Relaxed structures: R-3m PtCoO2(0001) on Im-3m Nb(111)

3 cells of PtCoO2(0001) on 1 of Nb(111), with [1-100] along [10-1]; the film is strained by −4.5% and −4.5% in the plane and +2.0% along its normal. The learned potential PET-MAD placed the film on the substrate, for up to three pairs of terminations. DFT then relaxed up to 6 Å on each side of the interface, with the rest of the substrate held and the rest of the film rigid, and the same atoms of each slab alone.

The interface (6 Co, 13 Nb, 12 O and 6 Pt atoms), relaxed in r2SCAN+rVV10:
37
Lattice="4.6588 0 0 -2.3294 4.0346 0 0 0 38.4" pbc="T T F"
Nb 4.655 0.001 7.697
Nb 2.33 1.345 8.391
Nb 0.002 2.69 9.201
Nb 4.656 0.001 10.264
Nb 2.326 1.345 11.179
Nb -0.001 2.69 12.138
Nb 0 0 13.082
Nb 2.32 1.358 14.013
Nb -0.002 2.711 14.985
Nb 0.015 0.022 15.81
Nb 2.35 1.367 16.969
Nb 0.02 2.712 17.948
Nb 0.036 0.026 18.448
Pt 3.114 0.021 20.462
Pt 0.835 1.411 20.46
Pt -1.483 2.69 20.461
O 3.152 0.04 22.694
O 0.839 1.379 22.692
O -1.503 2.712 22.693
Co 0.053 0.032 23.691
Co 2.382 1.377 23.7
Co 0.053 2.722 23.697
O 1.603 0.029 24.727
O -0.719 1.376 24.727
O 1.606 2.727 24.727
Pt 1.611 0.036 26.734
Pt -0.719 1.381 26.734
Pt 1.611 2.726 26.734
O 1.614 0.04 28.706
O -0.715 1.385 28.706
O 1.614 2.729 28.706
Co 3.167 0.04 29.771
Co 0.838 1.385 29.771
Co -1.491 2.73 29.771
O 0.061 0.041 30.703
O 2.39 1.386 30.703
O 0.061 2.731 30.703

The strained slab of R-3m PtCoO2(0001) alone (6 Co, 12 O and 6 Pt atoms), relaxed in r2SCAN+rVV10:
24
Lattice="4.6588 0 0 -2.3294 4.0346 0 0 0 24" pbc="T T F"
Pt 3.196 0.065 6.963
Pt 0.866 1.41 6.962
Pt -1.463 2.755 6.96
O 3.188 0.048 9.091
O 0.859 1.393 9.091
O -1.471 2.738 9.092
Co 0.082 0.047 10.104
Co 2.411 1.393 10.104
Co 0.082 2.737 10.104
O 1.635 0.048 11.136
O -0.694 1.393 11.136
O 1.635 2.738 11.136
Pt 1.637 0.048 13.146
Pt -0.693 1.393 13.146
Pt 1.637 2.738 13.146
O 1.64 0.052 15.118
O -0.689 1.397 15.118
O 1.64 2.742 15.118
Co 3.194 0.052 16.183
Co 0.864 1.397 16.183
Co -1.465 2.742 16.183
O 0.087 0.053 17.115
O 2.416 1.398 17.115
O 0.087 2.743 17.115

The interface (6 Co, 13 Nb, 12 O and 6 Pt atoms), relaxed in r2SCAN+rVV10:
37
Lattice="4.6588 0 0 -2.3294 4.0346 0 0 0 35.84" pbc="T T F"
Nb 4.655 0.001 6.605
Nb 2.33 1.345 7.299
Nb 0.002 2.69 8.11
Nb 4.656 0.001 9.173
Nb 2.326 1.345 10.087
Nb -0.001 2.69 11.046
Nb 0 0 11.99
Nb 2.302 1.361 12.901
Nb -0.024 2.699 13.872
Nb 4.641 0.006 14.75
Nb 2.311 1.354 15.764
Nb -0.009 2.696 17
Nb 2.328 4.03 17.303
O 0.744 1.369 18.872
O -1.521 2.708 18.873
O 0.771 4.001 18.87
Co 2.327 1.348 19.943
Co -0.002 0.004 20.03
Co -0.002 2.693 20.011
O 1.558 0.019 20.998
O 3.863 1.346 20.998
O 1.561 2.679 20.998
Pt 1.555 0.005 23.008
Pt 3.88 1.346 23.008
Pt 1.557 2.689 23.008
O 1.553 0.003 24.995
O -0.776 1.348 24.995
O 1.553 2.692 24.995
Co 3.105 0.002 26.03
Co 0.776 1.347 26.03
Co -1.554 2.692 26.03
O -0.001 0.003 27.012
O 2.329 1.348 27.012
O -0.001 2.692 27.012
Pt 0.007 0.039 29.259
Pt 2.336 1.384 29.259
Pt 0.007 2.728 29.259

The strained slab of R-3m PtCoO2(0001) alone (6 Co, 12 O and 6 Pt atoms), relaxed in r2SCAN+rVV10:
24
Lattice="4.6588 0 0 -2.3294 4.0346 0 0 0 24" pbc="T T F"
O 3.115 0.005 6.861
O 0.786 1.35 6.861
O -1.543 2.694 6.861
Co 0.01 0.005 7.797
Co 2.339 1.35 7.797
Co 0.01 2.695 7.797
O 1.563 0.005 8.865
O -0.767 1.35 8.865
O 1.563 2.695 8.865
Pt 1.563 0.006 10.848
Pt -0.767 1.351 10.848
Pt 1.563 2.696 10.848
O 1.562 0.007 12.855
O -0.767 1.352 12.855
O 1.562 2.696 12.855
Co 3.114 0.006 13.889
Co 0.785 1.351 13.889
Co -1.544 2.696 13.889
O 0.009 0.007 14.871
O 2.338 1.352 14.871
O 0.009 2.696 14.871
Pt 0.016 0.043 17.119
Pt 2.345 1.388 17.119
Pt 0.016 2.732 17.119
